Relaxed surfaces of Zr6ON2 (Pnnm)

Miller indices refer to the conventional cell with roughly a = 5.2 Å, b = 5.7 Å, c = 9.9 Å. A slab's termination, or an adsorbate's site, needn't be the most stable one. Unless it was free, the lattice is the bulk crystal's, which may come from another functional.

A (120) slab with OH added as an adsorbate (HN32O17Zr96), relaxed in RPBE with the first 75 atoms held:
146
Lattice="11.9258 0 0 0 19.8408 0 0 0 25.0222" pbc="T T F"
O 8.272 14.881 6.537
N 2.123 13.107 6.749
N 2.123 16.655 6.749
Zr 0.141 0.04 7.392
O 4.628 0.037 7.354
N 10.611 1.618 7.409
Zr 0.193 3.265 7.419
Zr 6.292 4.96 7.401
Zr 0.193 6.656 7.419
N 10.611 8.302 7.409
Zr 0.141 9.881 7.392
O 4.628 9.883 7.354
N 10.602 11.522 7.388
Zr 0.167 13.165 7.352
Zr 6.348 14.881 7.366
Zr 0.167 16.596 7.352
N 10.602 18.239 7.388
Zr 6.17 1.692 7.456
Zr 6.17 8.228 7.456
Zr 6.182 11.544 7.488
Zr 6.182 18.217 7.488
Zr 2.93 14.881 7.561
Zr 3.057 11.521 7.713
Zr 8.954 13.204 7.676
Zr 8.954 16.557 7.676
Zr 3.057 18.24 7.713
Zr 9.017 0.02 7.78
Zr 2.997 1.667 7.787
Zr 8.966 3.214 7.789
Zr 3.053 4.96 7.812
Zr 8.966 6.707 7.789
Zr 2.997 8.254 7.787
Zr 9.017 9.901 7.78
O 0.957 4.96 8.734
N 6.912 13.268 8.734
O 0.943 14.881 8.726
N 6.912 16.493 8.734
N 6.891 3.348 8.768
N 6.891 6.572 8.768
Zr 4.799 0.002 9.803
Zr 10.796 1.713 9.834
Zr 4.82 3.257 9.809
Zr 10.849 4.96 9.817
Zr 4.82 6.663 9.809
Zr 10.796 8.208 9.834
Zr 4.799 9.918 9.803
Zr 10.817 11.627 9.824
Zr 4.813 13.167 9.774
Zr 10.781 14.881 9.816
Zr 4.813 16.594 9.774
Zr 10.817 18.134 9.824
N 3.209 1.633 10.014
N 3.209 8.287 10.014
O 9.174 9.936 9.994
N 3.219 11.554 10.005
N 3.219 18.207 10.005
O 9.174 19.825 9.994
Zr 7.581 1.687 10.216
Zr 1.617 3.282 10.194
Zr 7.568 4.96 10.203
Zr 1.617 6.638 10.194
Zr 7.581 8.233 10.216
Zr 1.656 9.929 10.224
Zr 7.599 11.628 10.223
Zr 7.556 14.881 10.219
Zr 7.599 18.133 10.223
Zr 1.656 19.832 10.224
Zr 1.615 13.196 10.251
Zr 1.615 16.566 10.251
N 11.489 13.267 11.242
N 11.489 16.494 11.242
N 11.498 3.347 11.28
O 5.548 4.96 11.272
N 11.498 6.573 11.28
O 5.513 14.881 11.251
Zr 9.406 0.009 12.298
Zr 3.462 1.705 12.298
Zr 9.448 3.273 12.272
Zr 3.504 4.955 12.303
Zr 9.44 6.633 12.27
Zr 3.463 8.206 12.296
Zr 9.416 9.915 12.323
Zr 3.478 11.613 12.3
Zr 9.44 13.213 12.326
Zr 3.491 14.885 12.317
Zr 9.446 16.562 12.329
Zr 3.478 18.154 12.307
O 1.887 0.016 12.527
N 7.843 1.633 12.517
N 7.845 8.286 12.5
O 1.887 9.901 12.523
N 7.842 11.559 12.508
N 7.853 18.21 12.506
Zr 6.261 -0.002 12.719
Zr 0.245 1.706 12.698
Zr 6.249 3.243 12.749
Zr 0.281 4.957 12.707
Zr 6.246 6.663 12.743
Zr 0.24 8.213 12.7
Zr 6.257 9.923 12.72
Zr 0.247 11.63 12.701
Zr 6.227 13.188 12.704
Zr 0.218 14.883 12.698
Zr 6.237 16.588 12.71
Zr 0.266 18.128 12.69
N 4.152 3.346 13.787
O 10.122 4.969 13.798
N 4.147 6.565 13.782
N 4.169 13.266 13.755
O 10.123 14.876 13.795
N 4.168 16.494 13.757
Zr 2.078 9.917 14.723
Zr 8.071 11.575 14.709
Zr 2.088 13.132 14.727
Zr 7.998 14.898 14.683
Zr 2.093 16.627 14.736
Zr 8.064 18.175 14.732
Zr 2.046 19.819 14.743
Zr 8.004 1.601 14.807
Zr 2.11 3.28 14.846
Zr 2.106 6.625 14.842
Zr 7.993 8.271 14.768
Zr 4.88 1.626 15.034
Zr 8.133 4.968 14.969
Zr 4.884 8.28 15.033
N 0.46 1.603 15.138
N 0.473 8.316 15.138
N 0.512 11.525 15.074
Zr 4.893 11.603 15.063
Zr 10.833 13.208 15.115
Zr 4.774 14.878 15.114
Zr 10.863 16.578 15.115
N 0.447 18.223 15.12
Zr 4.889 18.15 15.067
Zr 10.921 19.803 15.132
Zr 10.9 3.247 15.169
Zr 4.717 4.96 15.158
Zr 10.884 6.688 15.163
O 6.447 9.939 15.154
Zr 10.98 9.976 15.226
O 6.429 19.807 15.169
N 8.942 3.187 15.763
N 8.939 6.742 15.809
O 2.793 4.953 15.985
O 9.725 11.537 16.321
H 9.53 11.72 17.255
